Relaxed structures from a DFT study of one W atom on free-standing monolayer h-BN with a Stone-Wales defect

They can include metastable forms and reference structures, such as a clean host or a free molecule. Learned potentials proposed many of the starting structures, and made any amorphous part.

A slab (B36N36W), relaxed in r2SCAN+rVV10:
73
Lattice="14.9964 0 0 -7.4982 12.9873 0 0 0 14" pbc="T T F"
N 0.769 0.073 5.619
B 7.182 12.797 6.34
B 1.87 0.465 6.459
N 5.681 12.523 6.642
N -4.408 12.651 6.726
B 11.924 0.342 6.867
B 4.349 0.366 6.863
B 6.872 0.36 6.945
B 9.394 0.352 6.943
B 3.114 11.163 6.923
N -1.886 12.634 6.917
N 0.635 12.625 6.932
N 3.162 12.614 6.87
N 4.37 1.812 6.953
N 6.886 1.803 6.999
N 9.407 1.793 7.03
B 5.625 2.521 7.039
N 4.345 10.415 7.018
N -3.163 10.486 7.032
N -0.644 10.466 6.995
N 1.864 10.454 6.973
B 5.591 11.092 7.009
B -4.424 11.23 6.998
B -1.902 11.192 6.965
B 0.611 11.181 6.955
N 1.862 1.817 7.062
B 3.117 2.526 7.096
B 8.142 2.516 7.071
B 10.665 2.502 7.145
B -0.646 9.025 7.105
B 1.858 9.011 7.096
N 11.943 1.764 7.155
N 3.125 3.965 7.247
N 5.63 3.961 7.171
N 8.137 3.957 7.188
B 4.375 4.677 7.232
B 6.881 4.678 7.229
B 3.113 6.839 7.246
N -1.898 8.312 7.182
N 0.607 8.299 7.15
N 3.103 8.28 7.182
B -3.152 9.045 7.16
B 4.351 8.983 7.186
N 10.642 3.947 7.255
B 1.875 4.687 7.299
B 9.386 4.678 7.255
B 11.882 4.686 7.318
N -3.132 6.137 7.301
N -0.635 6.14 7.326
N 1.864 6.13 7.272
N 4.367 6.12 7.271
N 6.875 6.123 7.325
N 9.373 6.128 7.319
B 5.617 6.832 7.308
B -1.886 6.867 7.275
B 0.614 6.856 7.254
B 10.613 6.87 7.294
N -4.402 8.324 7.257
N 5.604 8.276 7.32
B 9.346 9.068 7.326
N -5.668 10.527 7.294
B 0.647 2.524 7.418
N -1.865 3.959 7.41
N 0.63 3.973 7.391
B -0.62 4.695 7.403
B 8.123 6.852 7.361
N 8.11 8.304 7.427
B 6.848 8.989 7.413
N 6.818 10.446 7.414
B 13.17 2.509 7.477
B 8.068 11.232 7.551
N -0.575 1.837 7.834
W 6.895 12.897 8.381

A slab (B36N36W), relaxed in r2SCAN+rVV10:
73
Lattice="14.9964 0 0 -7.4982 12.9873 0 0 0 14" pbc="T T F"
N 0.638 4.063 5.306
B 1.896 4.755 5.346
N 1.93 1.925 5.386
B 3.174 2.591 5.439
B 0.702 2.654 5.408
N 3.155 4.025 5.356
B -0.626 4.707 5.549
B 4.4 4.71 5.533
N 1.867 6.181 5.481
N 4.376 6.142 5.622
N -0.651 6.152 5.624
B 0.599 6.879 5.609
B 3.118 6.871 5.628
N -0.407 1.828 5.737
N 4.364 1.817 5.686
B 5.631 2.516 5.746
N 5.638 3.959 5.663
N -1.817 3.898 5.754
B 6.892 4.659 5.797
B 5.621 6.827 5.818
B -1.9 6.861 5.793
N 0.579 8.314 5.77
N 3.09 8.293 5.825
B 4.258 0.385 5.899
B 1.711 0.601 5.87
N 6.872 1.791 5.911
B 13.238 2.419 5.909
N 8.146 3.931 5.896
B 9.406 4.636 5.936
B 11.916 4.631 5.863
N -3.12 6.094 5.866
N 6.876 6.099 5.853
N -1.929 8.311 5.883
B -0.679 9.032 5.875
B 1.834 9.018 5.876
B 6.822 0.353 5.99
B 8.147 2.489 5.958
N 10.669 3.906 5.958
N 9.383 6.084 5.96
B 8.125 6.805 5.99
B 10.621 6.82 5.96
N 5.59 8.247 6.011
N -4.409 8.275 6.042
B -3.185 9.036 6.006
B 4.335 8.974 6.037
N 1.823 10.45 6.045
N -0.698 10.474 5.975
B -1.962 11.2 6.011
B 0.569 11.177 6.034
N -1.968 12.644 5.992
N -4.571 12.695 6.033
B 9.367 0.326 6.142
N 0.238 0.544 6.096
N 9.406 1.768 6.079
B 10.693 2.458 6.066
N -3.23 10.496 6.062
N 0.585 12.618 6.074
N 11.971 1.724 6.166
N 8.099 8.237 6.167
B 9.333 8.982 6.203
B 3.08 11.145 6.214
B -4.506 11.225 6.191
B 6.829 8.925 6.256
N 4.31 10.387 6.28
N 3.116 12.586 6.283
B 11.909 0.279 6.418
N -5.704 10.429 6.415
N 6.788 10.303 6.64
B 5.533 11.052 6.606
N 5.563 12.477 6.789
B 8.035 10.964 6.945
B 6.978 12.794 7.069
W -6.801 12.264 8.694

A slab (B36N36W, net moment 4 μB), relaxed in r2SCAN+rVV10:
73
Lattice="14.9964 0 0 -7.4982 12.9873 0 0 0 14" pbc="T T F"
N 6.799 10.269 5.573
B 6.849 8.868 5.749
N 4.299 10.364 5.749
B 5.555 11.016 5.693
N 5.591 8.189 5.857
B 4.338 8.934 5.894
N 5.682 12.435 5.94
N 8.133 8.226 5.953
B 3.106 11.148 5.997
B 7.933 11.07 5.968
B 9.344 9.008 6.106
N -5.722 10.479 6.139
N 3.183 12.592 6.129
B 11.994 0.273 6.171
N 6.91 6.09 6.242
B 5.641 6.799 6.184
B 8.164 6.798 6.153
N 3.099 8.276 6.177
N 1.842 10.463 6.15
B 7.116 12.526 6.195
B 9.426 0.332 6.305
N 9.423 6.091 6.299
N -4.394 8.303 6.29
B 1.853 9.024 6.254
B 0.596 11.195 6.296
N 12.043 1.721 6.429
N 9.469 1.77 6.416
B 10.756 2.463 6.444
B 9.456 4.646 6.407
B 10.65 6.843 6.359
B -3.176 9.07 6.396
B -0.659 9.06 6.446
N -3.224 10.533 6.42
N -0.677 10.503 6.385
B -4.511 11.267 6.401
N 0.632 12.634 6.351
B 6.869 0.369 6.498
B 8.204 2.498 6.49
N 8.197 3.938 6.456
N 10.722 3.917 6.478
B 6.938 4.667 6.46
N -3.09 6.123 6.521
N 4.403 6.145 6.482
B 3.146 6.877 6.481
N -1.913 8.345 6.489
N 0.602 8.338 6.461
B -1.944 11.229 6.451
N -1.931 12.671 6.539
N 6.927 1.805 6.575
B 11.958 4.66 6.577
B -1.875 6.896 6.585
N -4.539 12.736 6.636
B 4.303 0.416 6.7
N 0.299 0.641 6.667
B 5.687 2.54 6.722
B 13.296 2.458 6.666
N -1.771 3.938 6.746
N 5.687 3.983 6.675
B 0.633 6.914 6.678
B 4.448 4.741 6.756
N -0.618 6.196 6.756
N 1.908 6.221 6.78
B 1.783 0.667 6.864
N -0.332 1.915 6.867
N 4.421 1.853 6.877
B -0.581 4.762 6.912
B 3.247 2.657 7.114
N 3.216 4.09 7.072
B 1.954 4.822 7.056
B 0.773 2.749 7.183
N 0.694 4.151 7.198
N 2.003 2.011 7.264
W 7.618 11.478 8.427

A slab (B36N36W), relaxed in r2SCAN+rVV10:
73
Lattice="14.9964 0 0 -7.4982 12.9873 0 0 0 14" pbc="T T F"
W -6.771 12.282 5.307
B 7.004 12.812 6.93
B 8.061 10.982 7.057
N 5.589 12.494 7.21
N 6.814 10.321 7.361
B 5.56 11.07 7.395
B 11.935 0.297 7.581
N -5.678 10.446 7.585
B 6.855 8.943 7.745
N 4.337 10.405 7.721
N 3.143 12.603 7.716
N 11.998 1.741 7.833
N 8.125 8.255 7.834
B 9.36 9 7.797
B -4.48 11.243 7.808
B 3.106 11.162 7.786
B 9.393 0.344 7.857
N 0.265 0.562 7.902
N 9.433 1.785 7.92
B 10.72 2.476 7.933
N -3.203 10.513 7.937
N 0.611 12.635 7.925
B 6.848 0.37 8.009
B 8.174 2.507 8.042
N 10.695 3.924 8.041
N 9.409 6.102 8.039
B 8.151 6.822 8.01
B 10.648 6.837 8.04
N -4.382 8.293 7.957
N 5.617 8.265 7.99
B 4.362 8.991 7.964
B -3.159 9.054 7.993
N -0.671 10.492 8.024
N 1.849 10.467 7.955
B -1.936 11.217 7.988
B 0.595 11.195 7.966
N -4.544 12.712 7.966
N -1.942 12.662 8.008
B 4.285 0.402 8.101
B 1.737 0.619 8.128
N 6.899 1.808 8.089
B 13.264 2.436 8.09
N 8.172 3.948 8.104
B 11.943 4.649 8.136
B 9.432 4.654 8.063
N -3.093 6.112 8.133
N 6.903 6.117 8.147
N -1.903 8.329 8.116
B -0.652 9.05 8.124
B 1.86 9.036 8.124
N -1.79 3.916 8.244
B 6.919 4.677 8.203
B 5.647 6.845 8.183
B -1.874 6.878 8.205
N 0.605 8.331 8.23
N 3.117 8.311 8.176
N -0.381 1.846 8.261
N 4.39 1.835 8.313
B 5.657 2.534 8.254
N 5.664 3.977 8.337
B -0.599 4.724 8.45
N -0.624 6.17 8.374
N 4.402 6.16 8.378
B 0.625 6.897 8.39
B 3.144 6.889 8.373
B 4.426 4.727 8.467
N 1.893 6.199 8.518
N 1.957 1.943 8.611
B 3.201 2.608 8.56
B 0.728 2.672 8.59
N 3.182 4.042 8.643
N 0.664 4.081 8.693
B 1.923 4.772 8.654

A slab (B36N36W), relaxed in r2SCAN+rVV10:
73
Lattice="14.9964 0 0 -7.4982 12.9873 0 0 0 14" pbc="T T F"
W 0.766 1.029 5.564
B 7.129 12.625 6.783
N 6.771 10.269 6.869
B 5.529 11.023 6.949
B 7.935 11.102 6.908
N 5.639 12.447 6.93
B 11.976 0.267 7.23
B 6.824 8.887 7.157
N 4.288 10.361 7.161
N -5.744 10.497 7.204
N 8.107 8.236 7.282
B 9.32 9.024 7.305
B 3.085 11.143 7.307
N 3.156 12.589 7.313
N 5.579 8.213 7.367
B 4.326 8.948 7.376
B 9.405 0.33 7.48
N 12.019 1.725 7.485
B 8.14 6.808 7.483
N -4.416 8.308 7.481
N 1.823 10.456 7.485
B -4.528 11.261 7.491
N 0.308 0.616 7.635
N 9.443 1.772 7.56
B 10.731 2.462 7.559
N 10.698 3.916 7.63
B 9.432 4.647 7.624
N 6.892 6.1 7.634
N 9.401 6.094 7.55
B 5.625 6.814 7.64
B 10.628 6.847 7.567
N 3.085 8.284 7.643
B 1.835 9.024 7.641
B -3.193 9.065 7.573
N -3.242 10.528 7.568
N -0.697 10.495 7.625
B -1.963 11.222 7.633
B 0.576 11.19 7.554
N 0.611 12.631 7.553
B 6.851 0.366 7.684
B 13.263 2.448 7.734
B 8.181 2.497 7.684
N 8.174 3.939 7.699
B 11.935 4.655 7.729
N -3.111 6.119 7.703
N -1.933 8.337 7.703
B -0.679 9.053 7.709
N -4.546 12.726 7.748
N -1.947 12.666 7.707
N 6.904 1.804 7.774
B 6.917 4.668 7.777
B -1.895 6.887 7.795
N 0.58 8.33 7.795
B 4.29 0.408 7.856
B 1.781 0.65 7.942
N -0.352 1.886 7.932
N -1.793 3.924 7.877
N 4.386 6.148 7.913
B 3.127 6.878 7.907
B 5.666 2.533 7.957
N 5.666 3.976 7.982
N -0.644 6.179 7.996
B 0.608 6.902 7.991
N 4.398 1.841 8.082
B -0.609 4.74 8.107
B 4.426 4.731 8.102
N 1.879 6.206 8.133
B 3.219 2.631 8.337
B 0.743 2.712 8.336
B 1.921 4.795 8.347
N 1.97 1.973 8.436
N 0.656 4.112 8.419
N 3.186 4.064 8.364

A slab (B36N36W, net moment 2 μB), relaxed in r2SCAN+rVV10:
73
Lattice="14.9964 0 0 -7.4982 12.9873 0 0 0 14" pbc="T T F"
W -6.785 12.257 5.3
B 7.007 12.8 6.931
B 8.065 10.968 7.058
N 5.593 12.484 7.216
N 6.817 10.31 7.367
B 5.563 11.058 7.402
B 11.938 0.286 7.586
N -5.674 10.436 7.589
N 4.34 10.394 7.73
N 3.146 12.593 7.723
N 12.001 1.731 7.835
N 8.129 8.244 7.841
B 6.859 8.932 7.753
B 9.363 8.989 7.802
B -4.476 11.233 7.811
B 3.11 11.152 7.795
B 9.397 0.333 7.863
N 0.27 0.554 7.898
N 9.436 1.775 7.925
B 10.723 2.466 7.937
N -3.2 10.503 7.94
N 0.615 12.625 7.932
B 6.852 0.36 8.016
B 8.177 2.497 8.048
N 10.699 3.914 8.045
N 9.413 6.092 8.045
B 8.155 6.812 8.018
B 10.652 6.827 8.044
N -4.379 8.282 7.962
N 5.621 8.255 8.001
B -3.155 9.043 7.997
B 4.366 8.981 7.975
N -0.668 10.482 8.031
N 1.853 10.457 7.964
B -1.932 11.207 7.993
B 0.599 11.185 7.974
N -4.54 12.702 7.968
N -1.938 12.651 8.013
B 4.288 0.392 8.105
B 1.741 0.609 8.13
N 6.902 1.798 8.096
B 13.268 2.426 8.091
N 8.176 3.938 8.111
B 9.436 4.644 8.068
B 11.946 4.638 8.139
N -3.089 6.101 8.137
N -1.899 8.319 8.121
B -0.649 9.039 8.131
B 1.864 9.025 8.134
N -1.786 3.905 8.247
B 6.922 4.666 8.212
N 6.907 6.107 8.157
B 5.651 6.834 8.194
B -1.87 6.868 8.211
N 0.609 8.321 8.239
N 3.121 8.3 8.187
N -0.377 1.836 8.262
N 4.394 1.824 8.32
B 5.661 2.523 8.262
N 5.668 3.966 8.347
N 4.406 6.15 8.39
N -0.621 6.16 8.381
B 0.629 6.886 8.399
B 3.148 6.878 8.384
B -0.596 4.714 8.455
B 4.43 4.717 8.478
N 1.897 6.188 8.529
N 1.96 1.931 8.618
B 3.204 2.597 8.568
B 0.732 2.661 8.596
N 3.185 4.032 8.653
N 0.667 4.07 8.7
B 1.926 4.762 8.664

A slab (B36N36W), relaxed in r2SCAN+rVV10:
73
Lattice="14.9964 0 0 -7.4982 12.9873 0 0 0 14" pbc="T T F"
N -0.608 6.138 5.782
B -1.861 6.835 5.82
B 0.653 6.857 5.825
N -3.104 6.084 5.877
N 1.914 6.144 5.872
B 10.642 6.785 5.932
N -1.85 8.277 5.875
N 0.654 8.301 5.902
B -0.621 4.715 5.986
N 4.395 6.091 6.038
N 9.394 6.056 6.026
B 3.162 6.846 5.951
B 5.646 6.797 6.045
B 8.14 6.772 6.034
N -4.344 8.228 5.953
N 5.645 8.243 6.047
N 8.144 8.218 6.036
N 3.157 8.288 5.995
B -3.099 8.973 5.99
B -0.602 9.012 5.976
B 1.907 9.015 6.041
N 0.649 4.068 6.128
B 11.888 4.65 6.073
B 1.918 4.724 6.09
N 6.888 6.059 6.091
B 6.894 8.943 6.123
B 9.404 8.912 6.099
B 4.406 8.989 6.116
N -1.855 3.963 6.159
B 9.394 4.617 6.197
B 4.388 4.655 6.239
N -3.09 10.399 6.201
N -0.603 10.446 6.188
N 1.909 10.448 6.25
N 8.138 3.907 6.329
N 10.654 3.908 6.267
B 6.881 4.62 6.259
N 4.405 10.417 6.346
B -1.859 11.153 6.327
B 0.651 11.16 6.319
N 5.622 3.912 6.383
N 3.133 3.968 6.352
N -5.584 10.33 6.375
N 6.887 10.365 6.386
B 3.163 11.154 6.425
B 8.133 2.471 6.49
B 10.669 2.475 6.527
B -4.316 11.071 6.501
N 0.647 12.592 6.5
B 6.87 0.316 6.562
B 9.415 0.318 6.576
N 6.865 1.76 6.583
N 9.403 1.762 6.562
B 5.593 2.472 6.595
B 5.645 11.093 6.614
N -1.895 12.585 6.575
N 3.19 12.592 6.633
B 13.132 2.616 6.72
B 8.142 10.942 6.717
B 4.32 0.293 6.833
N 4.318 1.77 6.829
N 11.937 1.778 6.766
B 11.965 0.306 6.856
B 3.099 2.594 6.863
B 0.637 2.881 6.873
N -4.35 12.423 7.009
N 5.681 12.467 7.079
N -0.595 2.264 7.246
N 1.802 2.189 7.36
B 6.932 12.805 7.793
N -0.219 1.174 8.032
B 1.228 1.111 8.125
W -5.917 12.041 8.218

A slab (B36N36W, net moment 2 μB), relaxed in r2SCAN+rVV10:
73
Lattice="14.9964 0 0 -7.4982 12.9873 0 0 0 14" pbc="T T F"
B 0.666 6.845 5.43
B 3.168 6.828 5.446
N 0.672 8.286 5.387
N 3.171 8.27 5.385
B 1.925 9.005 5.412
B 4.42 8.981 5.429
N -0.595 6.138 5.486
N 1.916 6.12 5.466
N 4.409 6.091 5.53
B -1.846 6.841 5.479
B 5.662 6.812 5.523
N -1.833 8.277 5.453
N 5.672 8.26 5.463
B -0.58 9.003 5.452
N -0.571 10.442 5.548
N 1.931 10.449 5.506
N 4.417 10.421 5.502
N -3.094 6.112 5.55
N 6.907 6.086 5.601
N 9.408 6.09 5.641
B 8.158 6.806 5.61
B 10.653 6.821 5.589
N -4.336 8.262 5.614
N 8.165 8.252 5.615
B -3.079 8.98 5.577
B 6.925 8.98 5.556
N 6.933 10.427 5.648
B 0.679 11.164 5.589
B 3.181 11.167 5.604
B 4.397 4.648 5.687
B 6.9 4.643 5.704
B 9.408 4.648 5.742
B -0.608 4.73 5.745
B 1.913 4.699 5.69
B 11.897 4.682 5.731
B 9.411 8.969 5.717
N -3.062 10.408 5.694
B 5.653 11.106 5.708
B -1.819 11.152 5.688
N 0.684 12.602 5.718
B 6.923 0.328 5.79
B 9.433 0.333 5.814
N 6.903 1.77 5.842
B 8.161 2.488 5.835
N 3.139 3.936 5.799
N 5.644 3.923 5.756
N 8.156 3.929 5.774
N 10.664 3.936 5.836
N -1.817 12.59 5.815
N 3.196 12.607 5.812
N 9.427 1.774 5.893
B 5.632 2.479 5.863
N -1.849 3.997 5.877
N 0.647 4.052 5.876
N -5.58 10.408 5.915
B -4.285 11.11 5.944
B 8.159 11.144 5.943
B 4.424 0.297 6.036
N 4.37 1.758 6.001
B 3.107 2.493 6.039
B 10.683 2.494 5.981
B 11.942 0.322 6.074
N 5.647 12.487 6.1
N 11.948 1.784 6.218
N -4.243 12.498 6.242
N 1.797 1.885 6.34
B 13.133 2.636 6.364
B 0.635 2.739 6.406
B 6.867 12.842 6.726
W 1.47 0.036 6.953
N -0.609 2.271 6.976
N -0.484 0.997 7.577
B 0.354 0.46 8.615

A slab (B36N36W), relaxed in r2SCAN+rVV10:
73
Lattice="14.9964 0 0 -7.4982 12.9873 0 0 0 14" pbc="T T F"
W -6.08 12.85 5.696
B 8.114 11.019 6.282
N 6.851 10.335 6.438
B 5.6 11.089 6.533
N -4.295 12.562 6.525
N 5.617 12.537 6.585
N -5.607 10.377 6.695
B -4.338 11.117 6.734
B 6.874 8.931 6.761
N 4.363 10.401 6.755
B 6.99 12.937 6.798
N 5.624 8.236 6.938
N 8.133 8.229 6.925
B 4.376 8.97 6.929
B 9.385 8.955 6.93
B 3.142 11.161 6.921
B 4.349 0.348 6.978
B 11.951 0.321 7.021
N -3.11 10.425 7.008
N 3.17 12.61 7.003
B 6.881 0.343 7.15
B 9.412 0.337 7.138
B 8.14 6.801 7.136
N -4.363 8.258 7.144
N 3.133 8.281 7.144
N -0.616 10.459 7.138
N 1.889 10.453 7.05
B -1.869 11.172 7.06
B 0.639 11.175 7.103
N -1.878 12.619 7.061
N 0.646 12.617 7.121
N 6.877 1.782 7.229
N 6.886 6.087 7.204
B 5.636 6.814 7.16
B -3.118 8.992 7.159
B 1.887 9.014 7.167
N 4.319 1.781 7.304
N 9.423 1.775 7.256
B 5.606 2.491 7.312
B 8.15 2.489 7.276
N 8.147 3.929 7.32
B 6.888 4.647 7.306
N 4.388 6.12 7.342
N 9.393 6.088 7.278
B 10.637 6.823 7.301
N -1.868 8.296 7.315
N 0.636 8.309 7.328
B -0.618 9.021 7.261
N 11.981 1.746 7.425
B 10.696 2.475 7.39
N 5.627 3.936 7.38
B 9.405 4.644 7.36
B 3.145 6.86 7.359
N 10.665 3.926 7.472
B 4.39 4.685 7.476
N -3.11 6.122 7.482
B -1.87 6.867 7.493
B 0.639 6.887 7.549
B 1.245 0.77 7.57
B 11.897 4.679 7.597
N 1.902 6.179 7.601
B 3.126 2.546 7.689
N 3.147 3.996 7.717
N -0.62 6.181 7.676
N -1.855 3.987 7.846
B 1.916 4.768 7.849
B 13.156 2.526 7.859
B -0.624 4.768 7.925
N -0.128 0.682 7.968
N 1.862 1.954 8.061
N 0.655 4.144 8.164
N -0.575 1.984 8.304
B 0.662 2.746 8.287

A slab (B36N36W), relaxed in r2SCAN+rVV10:
73
Lattice="14.9964 0 0 -7.4982 12.9873 0 0 0 14" pbc="T T F"
N 3.125 8.271 5.711
B 4.379 8.975 5.715
N 4.36 10.413 5.745
N 4.391 6.111 5.829
B 3.137 6.834 5.796
B 5.646 6.824 5.846
N 5.64 8.26 5.777
B 1.88 9.008 5.785
N 1.877 10.456 5.819
N 1.885 6.128 5.903
N 0.627 8.294 5.88
B 0.63 11.177 5.941
B 3.133 11.17 5.85
N 5.652 3.957 6.023
B 4.398 4.677 5.968
B 6.905 4.672 6.042
N 6.9 6.112 5.979
B 0.635 6.853 5.956
B -0.622 9.018 5.991
B 6.881 8.973 5.996
N -0.625 10.461 6.003
B 5.592 11.077 6.023
N 0.646 12.619 6.021
N 3.149 12.616 6.043
B 9.398 0.347 6.092
B 6.895 0.353 6.086
N 6.906 1.795 6.108
B 5.65 2.517 6.107
N 3.148 3.972 6.094
B 1.902 4.703 6.096
N -0.612 6.141 6.114
B 8.147 6.833 6.107
B -1.864 6.858 6.145
N -1.871 8.301 6.105
N 6.849 10.391 6.134
B -1.875 11.182 6.134
N -1.857 12.624 6.14
N 4.396 1.807 6.215
N 9.422 1.786 6.221
B 8.164 2.509 6.156
N 8.157 3.951 6.151
B 9.407 4.667 6.225
N -3.106 6.127 6.224
N 9.397 6.112 6.199
B 10.638 6.846 6.227
N 8.138 8.273 6.171
B -3.121 9.023 6.217
B 11.89 0.321 6.326
B 4.401 0.364 6.272
B 3.15 2.544 6.302
N 10.659 3.945 6.343
N 0.663 4.016 6.347
B -0.599 4.714 6.312
B 11.9 4.685 6.327
N -4.366 8.293 6.272
N -3.131 10.467 6.259
N 5.565 12.476 6.347
B 10.681 2.496 6.381
N -1.842 3.981 6.448
B 9.376 9.008 6.356
B -4.381 11.189 6.465
N -4.334 12.644 6.501
N 11.942 1.767 6.581
N -5.632 10.45 6.602
N 1.923 1.872 6.67
B 13.166 2.572 6.784
B 0.709 2.656 6.8
B 7.98 11.022 6.822
B 2.013 0.439 6.946
B 6.604 12.723 7.245
N -0.538 2.125 7.323
N -0.434 0.86 7.891
W -6.692 12.4 8.289

A slab (B36N36W, net moment 2 μB), relaxed in r2SCAN+rVV10:
73
Lattice="14.9964 0 0 -7.4982 12.9873 0 0 0 14" pbc="T T F"
W -6.235 12.317 5.935
N -0.071 0.885 5.984
B 7.358 11.085 5.956
B 6.646 12.723 5.986
N 6.462 10.172 6.472
N 5.366 12.392 6.541
N -0.42 1.984 6.818
N -5.441 10.558 6.873
B 5.333 10.982 6.867
B 11.838 0.296 7.023
N 11.945 1.763 7.036
B 13.218 2.514 7.043
N 8.122 8.344 7.133
B 6.777 8.921 7.09
B 9.4 9.114 7.07
B 10.695 2.507 7.281
N 10.674 3.96 7.323
N -4.356 8.338 7.323
N -1.817 3.945 7.377
B 9.422 4.7 7.412
B 11.923 4.683 7.383
N 9.404 6.154 7.364
B 8.153 6.895 7.377
B 10.652 6.883 7.374
B -4.264 11.178 7.358
N 9.435 1.803 7.479
B 0.709 2.578 7.484
N 8.176 3.979 7.547
N -3.092 6.137 7.463
B -3.093 9.024 7.532
N 3.137 12.608 7.498
B 1.953 0.382 7.601
B 9.411 0.363 7.615
B 8.189 2.536 7.599
B -0.592 4.681 7.641
N 6.916 6.15 7.61
B -1.849 6.85 7.642
N 5.613 8.257 7.643
N 4.288 10.388 7.592
N -3.049 10.465 7.605
N -4.292 12.645 7.556
B 4.454 0.383 7.736
B 6.929 4.706 7.676
N -1.854 8.293 7.704
B 3.096 11.169 7.714
B 6.931 0.375 7.794
N 1.913 1.806 7.769
N 6.938 1.818 7.75
B 5.688 2.54 7.833
N 0.66 3.975 7.801
N 5.682 3.981 7.846
N -0.606 6.121 7.775
B 5.649 6.832 7.778
B 4.355 8.964 7.784
B -1.824 11.188 7.777
N -1.814 12.637 7.783
N 0.671 12.634 7.813
N 4.432 1.814 7.869
B 3.171 2.524 7.903
B -0.611 9.012 7.883
N -0.595 10.46 7.903
B 0.646 11.188 7.915
N 3.164 3.96 7.993
B 1.904 4.68 7.985
B 4.419 4.681 7.958
N 4.408 6.119 7.992
B 0.637 6.837 7.965
N 0.632 8.283 8.011
N 3.128 8.269 8.048
B 1.881 9.006 8.035
N 1.878 10.457 7.972
N 1.891 6.117 8.065
B 3.145 6.83 8.06

A slab (B36N36W), relaxed in r2SCAN+rVV10:
73
Lattice="14.9964 0 0 -7.4982 12.9873 0 0 0 14" pbc="T T F"
W -6.683 12.414 5.703
N -0.428 0.871 6.104
N -0.535 2.131 6.684
B 6.605 12.728 6.735
B 2.013 0.443 7.059
B 13.166 2.573 7.22
B 0.709 2.658 7.216
B 7.983 11.022 7.159
N 1.922 1.873 7.345
N 11.941 1.768 7.416
N -5.631 10.448 7.39
B -4.381 11.188 7.531
N -4.335 12.644 7.499
B 10.68 2.497 7.62
N -1.842 3.981 7.565
B 9.376 9.008 7.641
N 5.561 12.473 7.625
B 11.888 0.32 7.659
B 4.4 0.363 7.732
B 3.149 2.544 7.717
N 10.659 3.945 7.664
N 0.662 4.016 7.676
B -0.6 4.714 7.707
B 11.899 4.685 7.684
N -4.366 8.292 7.731
N -3.131 10.467 7.74
N 4.396 1.807 7.797
N 9.421 1.786 7.779
B 9.406 4.667 7.784
N -3.106 6.127 7.788
N 9.397 6.111 7.809
B 10.638 6.846 7.781
N 8.138 8.273 7.824
B -3.121 9.022 7.787
N 6.847 10.389 7.838
B 9.398 0.347 7.904
B 6.894 0.353 7.916
N 6.905 1.794 7.899
B 5.65 2.517 7.906
B 8.163 2.509 7.851
N 3.147 3.971 7.931
N 8.156 3.95 7.86
B 1.901 4.702 7.93
N -0.613 6.14 7.906
B 8.147 6.833 7.898
B -1.864 6.858 7.869
N -1.871 8.301 7.905
B 5.59 11.075 7.949
B -1.876 11.181 7.866
N -1.857 12.624 7.861
N 3.148 12.615 7.946
N 5.651 3.956 7.995
B 6.905 4.671 7.972
N 6.9 6.112 8.031
B -0.622 9.017 8.017
B 6.88 8.973 7.991
N -0.625 10.46 7.999
N 0.645 12.619 7.977
B 4.398 4.676 8.053
N 1.885 6.128 8.121
B 0.634 6.853 8.063
N 0.626 8.294 8.133
B 0.63 11.177 8.059
B 3.133 11.169 8.14
N 4.391 6.111 8.19
B 3.136 6.833 8.222
B 5.646 6.825 8.163
N 5.639 8.261 8.219
B 1.879 9.008 8.222
N 4.36 10.412 8.239
N 1.877 10.455 8.18
N 3.124 8.271 8.297
B 4.379 8.975 8.281

A slab (B36N36W), relaxed in r2SCAN+rVV10:
73
Lattice="14.9964 0 0 -7.4982 12.9873 0 0 0 14" pbc="T T F"
B 7.942 12.032 5.708
W 14.049 0.535 5.908
N 1.039 0.242 6.061
B 8.073 10.813 6.813
B 2.015 0.587 7.037
N 5.455 12.517 7.101
N -0.593 2.034 7.155
N -5.65 10.398 7.372
N 6.816 10.352 7.39
B 5.566 11.092 7.413
N -4.385 12.672 7.397
B 11.807 0.343 7.492
N 11.882 1.809 7.537
B 13.134 2.603 7.533
B -4.423 11.202 7.456
N 1.902 1.911 7.596
B 0.644 2.631 7.575
B 4.345 0.38 7.746
B 10.622 2.53 7.777
B 6.836 8.981 7.837
B 9.352 9.005 7.774
N 4.342 10.441 7.818
N -3.178 10.49 7.75
N 3.088 12.629 7.783
B 9.343 0.369 7.881
N 4.357 1.822 7.932
N 9.368 1.812 7.87
B 3.122 2.575 7.943
N -1.891 4.002 7.887
N 10.615 3.969 7.912
N -4.399 8.306 7.947
N 8.101 8.285 7.913
B -3.161 9.047 7.907
B -1.919 11.202 7.863
B 3.096 11.181 7.877
N -1.908 12.644 7.868
B 6.843 0.373 7.951
N 6.859 1.814 8.006
B 8.113 2.532 7.987
N 0.617 4.017 7.99
B -0.64 4.725 8.01
B 9.362 4.69 8.021
B 11.855 4.709 7.965
B 10.601 6.866 8.033
N -1.911 8.327 8.041
B 4.346 9.014 8.049
N -0.665 10.483 7.991
N 1.847 10.476 8.031
B 0.591 11.198 7.997
N 0.596 12.64 7.959
B 5.607 2.534 8.055
N 8.112 3.972 8.058
N -3.146 6.149 8.057
N 9.358 6.133 8.061
N -0.651 6.162 8.14
B -1.903 6.882 8.086
B 8.106 6.852 8.067
N 5.597 8.294 8.094
B -0.659 9.043 8.065
B 1.847 9.036 8.139
N 3.112 3.996 8.186
N 5.609 3.975 8.181
B 1.86 4.72 8.172
B 4.362 4.705 8.242
B 6.86 4.692 8.154
N 6.858 6.135 8.175
B 0.599 6.88 8.203
B 5.606 6.857 8.209
N 0.593 8.323 8.168
N 3.098 8.313 8.2
N 4.356 6.147 8.292
N 1.851 6.16 8.272
B 3.104 6.872 8.274
